Relaxed structures: Pmmn Cu3Al(001) on P42/nmc Zn3P2(001)

6 cells of Cu3Al(001) on 2 of Zn3P2(001), with [100] along [100]; the film is strained by +4.6% and −4.2% in the plane and −0.6% along its normal. The learned potential PET-MAD placed the film on the substrate, for up to three pairs of terminations. DFT then relaxed up to 6 Å on each side of the interface, with the rest of the substrate held and the rest of the film rigid, and the same atoms of each slab alone.

The interface (36 Al, 108 Cu, 64 P and 96 Zn atoms), relaxed in r2SCAN+rVV10:
304
Lattice="7.9961 0 0 0 15.9922 0 0 0 50.4" pbc="T T F"
P 7.993 0.004 7.644
P 7.993 8 7.644
P 7.992 4 7.779
P 7.992 11.996 7.779
Zn 7.965 1.978 8.774
Zn 7.981 6.024 8.774
Zn 7.965 9.975 8.774
Zn 7.981 14.02 8.774
Zn 1.621 0.005 9.418
Zn 6.363 0.002 9.425
Zn 1.621 8.001 9.418
Zn 6.363 7.998 9.425
Zn 1.565 3.997 9.622
Zn 6.416 4 9.627
Zn 1.565 11.993 9.622
Zn 6.416 11.995 9.627
P 2.014 1.952 10.672
P 5.978 1.953 10.678
P 2.012 6.046 10.667
P 5.979 6.045 10.677
P 2.014 9.948 10.672
P 5.978 9.949 10.678
P 2.012 14.042 10.667
P 5.979 14.041 10.677
Zn 3.992 2.251 11.903
Zn 3.991 5.737 11.894
Zn 3.992 10.247 11.903
Zn 3.991 13.733 11.894
Zn 0.001 2.228 11.973
Zn 0.004 5.765 11.972
Zn 0.001 10.224 11.973
Zn 0.004 13.761 11.972
Zn 1.975 7.991 12.339
Zn 6.022 7.989 12.341
Zn 1.975 15.987 12.339
Zn 6.022 15.985 12.341
P 3.998 0 13.441
P 3.998 7.996 13.441
P 0 0 13.532
P 0 3.998 13.547
P 3.998 3.998 13.456
P 0 7.996 13.532
P 0 11.994 13.547
P 3.998 11.994 13.456
Zn 2.025 3.998 14.665
Zn 5.971 3.998 14.665
Zn 2.025 11.994 14.665
Zn 5.971 11.994 14.665
Zn 3.998 1.739 15.013
Zn 3.998 6.257 15.013
Zn 3.998 9.735 15.013
Zn 3.998 14.253 15.013
Zn 0 1.738 15.114
Zn 0 6.259 15.114
Zn 0 9.734 15.114
Zn 0 14.255 15.114
P 2.03 2.03 16.321
P 5.967 2.03 16.321
P 2.03 5.967 16.321
P 5.967 5.967 16.321
P 2.03 10.026 16.321
P 5.967 10.026 16.321
P 2.03 13.963 16.321
P 5.967 13.963 16.321
Zn 1.738 0 17.527
Zn 6.259 0 17.527
Zn 1.738 7.996 17.527
Zn 6.259 7.996 17.527
Zn 1.739 3.998 17.628
Zn 6.257 3.998 17.628
Zn 1.739 11.994 17.628
Zn 6.257 11.994 17.628
Zn 3.998 2.025 17.977
Zn 3.998 5.971 17.977
Zn 3.998 10.021 17.977
Zn 3.998 13.967 17.977
P 0 0 19.109
P 3.998 0 19.094
P 0 7.996 19.109
P 3.998 7.996 19.094
P 0 3.998 19.2
P 3.998 3.998 19.186
P 0 11.994 19.2
P 3.998 11.994 19.186
Zn 0 1.973 20.318
Zn 0 6.023 20.318
Zn 0 9.969 20.318
Zn 0 14.019 20.318
Zn 2.259 0 20.666
Zn 5.737 0 20.666
Zn 2.259 7.996 20.666
Zn 5.737 7.996 20.666
Zn 2.261 3.998 20.767
Zn 5.736 3.998 20.767
Zn 2.261 11.994 20.767
Zn 5.736 11.994 20.767
P 1.969 1.969 21.974
P 6.028 1.969 21.974
P 1.969 6.028 21.974
P 6.028 6.028 21.974
P 1.969 9.965 21.974
P 6.028 9.965 21.974
P 1.969 14.024 21.974
P 6.028 14.024 21.974
Zn 3.998 2.261 23.18
Zn 3.998 5.736 23.18
Zn 3.998 10.257 23.18
Zn 3.998 13.732 23.18
Zn 0 2.259 23.281
Zn 0 5.737 23.281
Zn 0 10.255 23.281
Zn 0 13.733 23.281
Zn 1.973 0 23.63
Zn 6.023 0 23.63
Zn 1.973 7.996 23.63
Zn 6.023 7.996 23.63
P 3.998 0 24.748
P 3.998 7.996 24.748
P 0.002 0.021 24.777
P 3.921 3.986 24.792
P 7.853 4.011 24.79
P 0.002 8.055 24.778
P 3.901 11.972 24.778
P 7.859 11.998 24.794
Zn 1.871 4.21 25.909
Zn 1.873 12.175 25.93
Zn 5.894 4.105 26.044
Zn 5.876 12.128 25.993
Zn 3.938 1.88 26.167
Zn 7.979 1.923 26.151
Zn 7.968 9.934 26.214
Zn 4.073 9.86 26.253
Zn 4.124 6.396 26.507
Zn 0.072 6.562 26.504
Zn 4.093 14.362 26.502
Zn 7.994 14.545 26.537
P 1.936 2.225 27.533
P 1.991 10.233 27.544
P 2.047 5.998 27.555
P 2.001 14 27.579
P 6.221 1.986 27.737
P 6.211 5.884 27.652
P 6.173 13.768 27.67
P 6.258 9.938 27.849
Zn 1.37 8.117 28.441
Zn 1.339 0.101 28.492
Zn 4.081 2.161 28.771
Zn 4.114 10.088 28.902
Zn 1.717 4.161 29.011
Zn 1.685 12.141 29.017
Zn 6.796 3.923 29.126
Zn 6.774 11.859 29.313
Zn 4.798 14.602 29.301
Zn 4.925 6.575 29.428
Zn 7.014 8.24 29.454
Zn 7.066 0.775 29.619
P 4.081 4.315 29.853
P 3.989 12.297 29.912
P 3.23 0.308 30
P 3.187 8.136 29.997
Cu 1.11 0.148 31.012
Cu 1.069 8.165 30.987
Cu 0.992 2.821 31.069
Cu 1.023 5.45 31.129
Cu 1.043 10.858 31.134
Cu 5.174 2.785 31.201
Cu 1.077 13.464 31.159
Cu 5.145 0.15 31.289
Cu 5.126 8.226 31.276
Cu 5.132 10.838 31.285
Cu 5.147 13.484 31.481
Cu 5.127 5.44 31.565
Cu 7.081 6.87 31.762
Al 7.132 14.85 31.809
Cu 3.086 1.524 31.947
Al 7.137 4.122 31.932
Cu 3.057 6.822 31.935
Al 7.116 9.503 31.897
Cu 7.137 12.149 31.858
Cu 7.101 1.48 31.952
Al 2.985 4.098 31.969
Al 3.07 9.543 31.969
Cu 3.041 12.144 31.964
Al 3.082 14.808 31.993
Al 1.058 6.832 33.333
Al 1.092 1.482 33.379
Cu 1.084 9.469 33.389
Cu 1.079 14.843 33.382
Al 5.099 1.487 33.48
Cu 1.083 4.159 33.513
Al 5.091 6.892 33.515
Cu 5.087 9.496 33.47
Al 1.09 12.15 33.457
Cu 5.093 14.847 33.519
Cu 5.09 4.101 33.578
Al 5.108 12.121 33.551
Cu 3.082 2.796 34.149
Cu 3.098 5.51 34.104
Cu 7.08 5.507 34.093
Cu 7.1 8.157 34.143
Cu 7.117 10.813 34.137
Cu 7.101 13.493 34.101
Cu 3.078 0.162 34.169
Cu 7.103 0.156 34.154
Cu 7.117 2.81 34.153
Cu 3.063 8.161 34.162
Cu 3.083 10.825 34.164
Cu 3.093 13.473 34.156
Cu 1.096 5.514 35.627
Cu 1.091 13.507 35.639
Cu 1.094 0.155 35.66
Cu 5.096 0.157 35.679
Cu 1.104 2.803 35.662
Cu 5.101 2.81 35.688
Cu 5.101 5.496 35.675
Cu 1.089 8.155 35.651
Cu 5.093 8.169 35.676
Cu 1.099 10.799 35.654
Cu 5.107 10.798 35.675
Cu 5.109 13.498 35.678
Cu 3.099 1.491 36.358
Cu 7.097 1.491 36.358
Al 3.098 4.155 36.365
Al 7.096 4.155 36.365
Cu 3.099 6.822 36.358
Cu 7.097 6.822 36.358
Al 3.098 9.486 36.365
Al 7.096 9.486 36.365
Cu 3.099 12.153 36.358
Cu 7.097 12.153 36.358
Al 3.098 14.816 36.365
Al 7.096 14.816 36.365
Al 1.099 1.49 37.878
Al 5.097 1.49 37.878
Cu 1.1 4.157 37.885
Cu 5.098 4.157 37.885
Al 1.099 6.821 37.878
Al 5.097 6.821 37.878
Cu 1.1 9.488 37.885
Cu 5.098 9.488 37.885
Al 1.099 12.152 37.878
Al 5.097 12.152 37.878
Cu 1.1 14.818 37.885
Cu 5.098 14.818 37.885
Cu 3.098 0.16 38.545
Cu 7.096 0.16 38.545
Cu 3.099 2.82 38.546
Cu 7.096 2.82 38.546
Cu 3.098 5.491 38.545
Cu 7.096 5.491 38.545
Cu 3.099 8.15 38.546
Cu 7.096 8.15 38.546
Cu 3.098 10.822 38.545
Cu 7.096 10.822 38.545
Cu 3.099 13.481 38.546
Cu 7.096 13.481 38.546
Cu 1.099 0.173 40.068
Cu 5.097 0.173 40.068
Cu 1.099 2.807 40.067
Cu 5.097 2.807 40.067
Cu 1.099 5.503 40.068
Cu 5.097 5.503 40.068
Cu 1.099 8.138 40.067
Cu 5.097 8.138 40.067
Cu 1.099 10.834 40.068
Cu 5.097 10.834 40.068
Cu 1.099 13.468 40.067
Cu 5.097 13.468 40.067
Cu 3.098 1.489 40.708
Cu 7.096 1.489 40.708
Al 3.097 4.155 40.709
Al 7.095 4.155 40.709
Cu 3.098 6.82 40.708
Cu 7.096 6.82 40.708
Al 3.097 9.486 40.709
Al 7.095 9.486 40.709
Cu 3.098 12.15 40.708
Cu 7.096 12.15 40.708
Al 3.097 14.817 40.709
Al 7.095 14.817 40.709
Cu 1.097 4.153 42.279
Cu 5.096 4.153 42.279
Cu 1.097 9.484 42.279
Cu 5.096 9.484 42.279
Cu 1.097 14.815 42.279
Cu 5.096 14.815 42.279
Al 1.096 1.49 42.364
Al 5.094 1.49 42.364
Al 1.096 6.82 42.364
Al 5.094 6.82 42.364
Al 1.096 12.151 42.364
Al 5.094 12.151 42.364
Cu 3.096 0.14 42.853
Cu 7.094 0.14 42.853
Cu 3.095 2.837 42.854
Cu 7.093 2.837 42.854
Cu 3.096 5.471 42.853
Cu 7.094 5.471 42.853
Cu 3.095 8.168 42.854
Cu 7.093 8.168 42.854
Cu 3.096 10.802 42.853
Cu 7.094 10.802 42.853
Cu 3.095 13.498 42.854
Cu 7.093 13.498 42.854

The strained slab of Pmmn Cu3Al(001) alone (36 Al and 108 Cu atoms), relaxed in r2SCAN+rVV10:
144
Lattice="7.9961 0 0 0 15.9922 0 0 0 25.6" pbc="T T F"
Cu 1.106 0.173 6.978
Cu 5.104 0.173 6.978
Cu 1.106 2.797 6.978
Cu 5.104 2.797 6.978
Cu 1.106 5.504 6.978
Cu 5.104 5.504 6.978
Cu 1.106 8.128 6.978
Cu 5.104 8.128 6.978
Cu 1.106 10.834 6.978
Cu 5.104 10.834 6.978
Cu 1.106 13.458 6.978
Cu 5.104 13.458 6.978
Al 3.105 4.15 7.506
Al 7.103 4.15 7.506
Al 3.105 9.481 7.506
Al 7.103 9.481 7.506
Al 3.105 14.812 7.506
Al 7.103 14.812 7.506
Cu 3.105 1.485 7.568
Cu 7.103 1.485 7.568
Cu 3.105 6.816 7.567
Cu 7.103 6.816 7.567
Cu 3.105 12.146 7.567
Cu 7.103 12.146 7.567
Al 1.106 1.485 9.125
Al 5.104 1.485 9.125
Al 1.106 6.816 9.125
Al 5.104 6.816 9.125
Al 1.106 12.147 9.125
Al 5.104 12.147 9.125
Cu 1.106 4.151 9.155
Cu 5.104 4.151 9.155
Cu 1.106 9.481 9.155
Cu 5.104 9.481 9.155
Cu 1.106 14.812 9.155
Cu 5.104 14.812 9.155
Cu 3.105 0.149 9.816
Cu 7.103 0.149 9.816
Cu 3.105 2.821 9.815
Cu 7.103 2.821 9.815
Cu 3.105 5.48 9.816
Cu 7.103 5.48 9.816
Cu 3.105 8.152 9.815
Cu 7.103 8.152 9.815
Cu 3.105 10.811 9.816
Cu 7.103 10.811 9.816
Cu 3.105 13.482 9.815
Cu 7.103 13.482 9.815
Cu 1.106 0.152 11.334
Cu 5.104 0.152 11.334
Cu 1.106 2.82 11.333
Cu 5.104 2.82 11.333
Cu 1.106 5.482 11.334
Cu 5.104 5.482 11.334
Cu 1.106 8.15 11.333
Cu 5.104 8.15 11.333
Cu 1.106 10.813 11.334
Cu 5.104 10.813 11.334
Cu 1.106 13.481 11.333
Cu 5.104 13.481 11.333
Cu 3.106 1.486 12.035
Cu 7.104 1.486 12.035
Al 3.105 4.15 12.042
Al 7.103 4.15 12.042
Cu 3.106 6.817 12.035
Cu 7.104 6.817 12.035
Al 3.105 9.481 12.042
Al 7.103 9.481 12.042
Cu 3.106 12.148 12.035
Cu 7.104 12.148 12.035
Al 3.105 14.812 12.042
Al 7.103 14.812 12.042
Al 1.106 1.486 13.555
Al 5.104 1.486 13.555
Cu 1.107 4.152 13.562
Cu 5.105 4.152 13.562
Al 1.106 6.816 13.555
Al 5.104 6.816 13.555
Cu 1.107 9.483 13.562
Cu 5.105 9.483 13.562
Al 1.106 12.147 13.555
Al 5.104 12.147 13.555
Cu 1.107 14.813 13.562
Cu 5.105 14.813 13.562
Cu 3.105 0.155 14.222
Cu 7.104 0.155 14.222
Cu 3.106 2.815 14.223
Cu 7.104 2.815 14.223
Cu 3.105 5.486 14.222
Cu 7.104 5.486 14.222
Cu 3.106 8.145 14.223
Cu 7.104 8.145 14.223
Cu 3.105 10.817 14.222
Cu 7.104 10.817 14.222
Cu 3.106 13.476 14.223
Cu 7.104 13.476 14.223
Cu 1.106 0.168 15.745
Cu 5.104 0.168 15.745
Cu 1.106 2.802 15.744
Cu 5.104 2.802 15.744
Cu 1.106 5.498 15.745
Cu 5.104 5.498 15.745
Cu 1.106 8.133 15.744
Cu 5.104 8.133 15.744
Cu 1.106 10.829 15.745
Cu 5.104 10.829 15.745
Cu 1.106 13.463 15.744
Cu 5.104 13.463 15.744
Cu 3.105 1.484 16.384
Cu 7.103 1.484 16.384
Al 3.104 4.15 16.386
Al 7.102 4.15 16.386
Cu 3.105 6.815 16.384
Cu 7.103 6.815 16.384
Al 3.104 9.481 16.386
Al 7.102 9.481 16.386
Cu 3.105 12.146 16.384
Cu 7.103 12.146 16.384
Al 3.104 14.812 16.386
Al 7.102 14.812 16.386
Al 1.103 1.485 18.041
Al 5.101 1.485 18.041
Cu 1.105 4.149 17.956
Cu 5.103 4.149 17.956
Al 1.103 6.815 18.041
Al 5.101 6.815 18.041
Cu 1.105 9.479 17.956
Cu 5.103 9.479 17.956
Al 1.103 12.146 18.041
Al 5.101 12.146 18.041
Cu 1.105 14.81 17.956
Cu 5.103 14.81 17.956
Cu 3.103 0.135 18.529
Cu 7.101 0.135 18.529
Cu 3.102 2.832 18.531
Cu 7.1 2.832 18.531
Cu 3.103 5.466 18.529
Cu 7.101 5.466 18.529
Cu 3.102 8.163 18.531
Cu 7.1 8.163 18.531
Cu 3.103 10.797 18.529
Cu 7.101 10.797 18.529
Cu 3.102 13.494 18.531
Cu 7.1 13.494 18.531

The interface (36 Al, 108 Cu, 64 P and 96 Zn atoms), relaxed in r2SCAN+rVV10:
304
Lattice="7.9961 0 0 0 15.9922 0 0 0 50.4" pbc="T T F"
Zn 3.955 2.055 7.28
Zn 3.955 5.951 7.287
Zn 3.955 10.052 7.28
Zn 3.955 13.947 7.287
P 4.019 0.007 7.924
P 4.019 8.003 7.924
P 3.979 4.002 8.196
P 3.979 11.998 8.196
Zn 2.386 0.01 9.619
Zn 5.632 -0.001 9.629
Zn 2.386 8.006 9.619
Zn 5.632 7.995 9.629
Zn 2.355 3.998 9.925
Zn 5.621 3.991 9.911
Zn 2.355 11.994 9.925
Zn 5.621 11.987 9.911
P 1.954 1.931 10.805
P 6.042 1.932 10.804
P 1.967 6.073 10.796
P 6.049 6.056 10.794
P 1.954 9.927 10.805
P 6.042 9.928 10.804
P 1.967 14.069 10.796
P 6.049 14.052 10.794
Zn 3.997 2.2 12.04
Zn 4.007 5.79 12.034
Zn 3.997 10.196 12.04
Zn 4.007 13.786 12.034
Zn -0.001 2.267 12.074
Zn 0.009 5.717 12.059
Zn -0.001 10.263 12.074
Zn 0.009 13.713 12.059
Zn 1.973 7.982 12.51
Zn 6.023 7.983 12.509
Zn 1.973 15.978 12.51
Zn 6.023 15.979 12.509
P 3.998 0 13.578
P 3.998 3.998 13.592
P 3.998 7.996 13.578
P 3.998 11.994 13.592
P 0 0 13.669
P 0 3.998 13.683
P 0 7.996 13.669
P 0 11.994 13.683
Zn 2.025 3.998 14.801
Zn 5.971 3.998 14.801
Zn 2.025 11.994 14.801
Zn 5.971 11.994 14.801
Zn 3.998 1.739 15.15
Zn 3.998 6.257 15.15
Zn 3.998 9.735 15.15
Zn 3.998 14.253 15.15
Zn 0 1.738 15.251
Zn 0 6.259 15.251
Zn 0 9.734 15.251
Zn 0 14.255 15.251
P 2.03 2.03 16.457
P 5.967 2.03 16.457
P 2.03 5.967 16.457
P 5.967 5.967 16.457
P 2.03 10.026 16.457
P 5.967 10.026 16.457
P 2.03 13.963 16.457
P 5.967 13.963 16.457
Zn 1.738 0 17.663
Zn 6.259 0 17.663
Zn 1.738 7.996 17.663
Zn 6.259 7.996 17.663
Zn 1.739 3.998 17.764
Zn 6.257 3.998 17.764
Zn 1.739 11.994 17.764
Zn 6.257 11.994 17.764
Zn 3.998 2.025 18.113
Zn 3.998 5.971 18.113
Zn 3.998 10.021 18.113
Zn 3.998 13.967 18.113
P 0 0 19.245
P 3.998 0 19.231
P 0 7.996 19.245
P 3.998 7.996 19.231
P 0 3.998 19.336
P 3.998 3.998 19.322
P 0 11.994 19.336
P 3.998 11.994 19.322
Zn 0 1.973 20.454
Zn 0 6.023 20.454
Zn 0 9.969 20.454
Zn 0 14.019 20.454
Zn 2.259 0 20.803
Zn 5.737 0 20.803
Zn 2.259 7.996 20.803
Zn 5.737 7.996 20.803
Zn 2.261 3.998 20.904
Zn 5.736 3.998 20.904
Zn 2.261 11.994 20.904
Zn 5.736 11.994 20.904
P 1.969 1.969 22.11
P 6.028 1.969 22.11
P 1.969 6.028 22.11
P 6.028 6.028 22.11
P 1.969 9.965 22.11
P 6.028 9.965 22.11
P 1.969 14.024 22.11
P 6.028 14.024 22.11
Zn 3.998 2.261 23.317
Zn 3.998 5.736 23.317
Zn 3.998 10.257 23.317
Zn 3.998 13.732 23.317
Zn 0 2.259 23.417
Zn 0 5.737 23.417
Zn 0 10.255 23.417
Zn 0 13.733 23.417
Zn 1.973 0 23.766
Zn 6.023 0 23.766
Zn 1.973 7.996 23.766
Zn 6.023 7.996 23.766
P 3.998 0 24.884
P 4.024 4.031 24.884
P 3.998 7.996 24.884
P 4.024 12.029 24.877
P 7.966 4.033 24.979
P 0.013 7.925 25.031
P 7.991 12.021 24.96
P 7.989 15.919 25.048
Zn 2.015 3.855 26.039
Zn 2.028 11.931 26.077
Zn 5.97 4.025 26.232
Zn 5.986 12.015 26.187
Zn 3.95 1.799 26.428
Zn 3.83 6.11 26.385
Zn 3.951 9.82 26.409
Zn 3.811 14.14 26.416
Zn 0.144 1.746 26.635
Zn 0.176 9.767 26.589
Zn 0.043 14.018 26.616
Zn 0.076 6.07 26.662
Zn 5.962 7.887 26.805
Zn 5.94 15.855 26.934
P 6.019 10.045 27.501
P 5.992 2.044 27.554
P 2.135 2.086 27.783
P 5.844 5.845 27.825
P 2.148 10.089 27.771
P 2.106 6.024 27.931
P 5.802 13.758 27.852
P 2.028 13.991 27.891
Zn 1.988 0.078 29.022
Zn 2.028 8.126 29.059
Zn 2.088 3.994 29.158
Zn 2.116 11.988 29.168
Zn 6.383 9.99 29.696
Zn 6.174 1.989 29.783
Zn 7.226 5.946 29.762
Zn 7.215 13.964 29.8
Zn 4.036 6.156 29.999
Zn 4.341 13.315 30.001
P 7.842 0.201 30.196
P 7.869 3.728 30.228
P 7.892 8.15 30.231
P 7.939 11.771 30.269
Cu 1.81 0.587 31.464
Cu 1.802 3.327 31.518
Cu 1.811 8.614 31.516
Cu 1.918 5.955 31.63
Cu 5.889 8.564 31.604
Cu 1.827 11.308 31.556
Cu 5.876 11.391 31.607
Cu 1.93 13.94 31.604
Cu 5.89 0.537 31.665
Cu 5.894 3.402 31.68
Cu 5.743 5.954 31.831
Cu 5.762 13.986 31.888
Cu 3.876 1.957 32.018
Al 3.87 9.946 32.061
Cu 7.869 1.959 32.246
Al 3.811 4.51 32.243
Cu 3.829 7.389 32.187
Al 3.81 15.391 32.204
Al 7.863 9.979 32.305
Cu 3.832 12.533 32.251
Al 7.871 4.694 32.447
Cu 7.857 7.239 32.358
Cu 7.86 12.701 32.383
Al 7.888 15.247 32.432
Al 1.917 1.958 33.674
Cu 1.885 9.957 33.728
Al 5.839 1.967 33.792
Al 1.892 7.309 33.811
Cu 5.863 9.966 33.787
Al 1.889 12.625 33.838
Cu 1.884 15.308 33.849
Cu 1.879 4.617 33.867
Cu 5.852 4.603 33.909
Al 5.84 7.341 33.878
Al 5.85 12.582 33.914
Cu 5.861 15.341 33.916
Cu 3.862 0.666 34.51
Cu 7.883 0.678 34.519
Cu 3.862 3.263 34.523
Cu 7.877 3.261 34.517
Cu 3.873 5.961 34.454
Cu 7.865 6.002 34.548
Cu 7.875 8.641 34.522
Cu 3.863 8.661 34.492
Cu 3.861 11.251 34.497
Cu 7.88 11.28 34.532
Cu 3.881 13.976 34.459
Cu 7.865 13.943 34.55
Cu 1.878 0.656 36.019
Cu 5.868 0.654 36.045
Cu 1.874 3.278 36.02
Cu 5.871 3.288 36.046
Cu 1.889 5.971 36.017
Cu 5.856 5.968 36.034
Cu 1.88 8.655 36.015
Cu 5.864 8.656 36.04
Cu 1.881 11.275 36.023
Cu 1.89 13.966 36.018
Cu 5.858 13.968 36.044
Cu 5.865 11.268 36.05
Cu 3.873 1.97 36.727
Cu 7.871 1.97 36.727
Al 3.873 4.634 36.734
Al 7.871 4.634 36.734
Cu 3.873 7.301 36.727
Cu 7.871 7.301 36.727
Al 3.873 9.965 36.734
Al 7.871 9.965 36.734
Cu 3.873 12.632 36.727
Cu 7.871 12.632 36.727
Al 3.873 15.295 36.734
Al 7.871 15.295 36.734
Al 1.874 1.969 38.247
Al 5.872 1.969 38.247
Al 1.874 7.3 38.247
Al 5.872 7.3 38.247
Al 1.874 12.631 38.247
Al 5.872 12.631 38.247
Cu 1.874 4.636 38.255
Cu 5.872 4.636 38.255
Cu 1.874 9.966 38.255
Cu 5.872 9.966 38.255
Cu 1.874 15.297 38.255
Cu 5.872 15.297 38.255
Cu 3.873 0.639 38.914
Cu 7.871 0.639 38.914
Cu 3.873 3.299 38.915
Cu 7.871 3.299 38.915
Cu 3.873 5.97 38.914
Cu 7.871 5.97 38.914
Cu 3.873 8.629 38.915
Cu 7.871 8.629 38.915
Cu 3.873 11.301 38.914
Cu 7.871 11.301 38.914
Cu 3.873 13.96 38.915
Cu 7.871 13.96 38.915
Cu 1.874 0.651 40.438
Cu 5.872 0.651 40.438
Cu 1.873 3.286 40.436
Cu 5.871 3.286 40.436
Cu 1.874 5.982 40.438
Cu 5.872 5.982 40.438
Cu 1.873 8.617 40.436
Cu 5.871 8.617 40.436
Cu 1.874 11.313 40.438
Cu 5.872 11.313 40.438
Cu 1.873 13.947 40.436
Cu 5.871 13.947 40.436
Cu 3.872 1.968 41.077
Cu 7.87 1.968 41.077
Al 3.871 4.634 41.079
Al 7.87 4.634 41.079
Cu 3.872 7.299 41.077
Cu 7.87 7.299 41.077
Al 3.871 9.965 41.079
Al 7.87 9.965 41.079
Cu 3.872 12.629 41.077
Cu 7.87 12.629 41.077
Al 3.871 15.296 41.079
Al 7.87 15.296 41.079
Cu 1.872 4.632 42.648
Cu 5.87 4.632 42.648
Cu 1.872 9.963 42.648
Cu 5.87 9.963 42.648
Cu 1.872 15.294 42.648
Cu 5.87 15.294 42.648
Al 1.871 1.969 42.733
Al 5.869 1.969 42.733
Al 1.871 7.299 42.733
Al 5.869 7.299 42.733
Al 1.871 12.63 42.733
Al 5.869 12.63 42.733
Cu 3.87 0.619 43.222
Cu 7.868 0.619 43.222
Cu 3.87 3.316 43.223
Cu 7.868 3.316 43.223
Cu 3.87 5.95 43.222
Cu 7.868 5.95 43.222
Cu 3.87 8.647 43.223
Cu 7.868 8.647 43.223
Cu 3.87 11.28 43.222
Cu 7.868 11.28 43.222
Cu 3.87 13.977 43.223
Cu 7.868 13.977 43.223
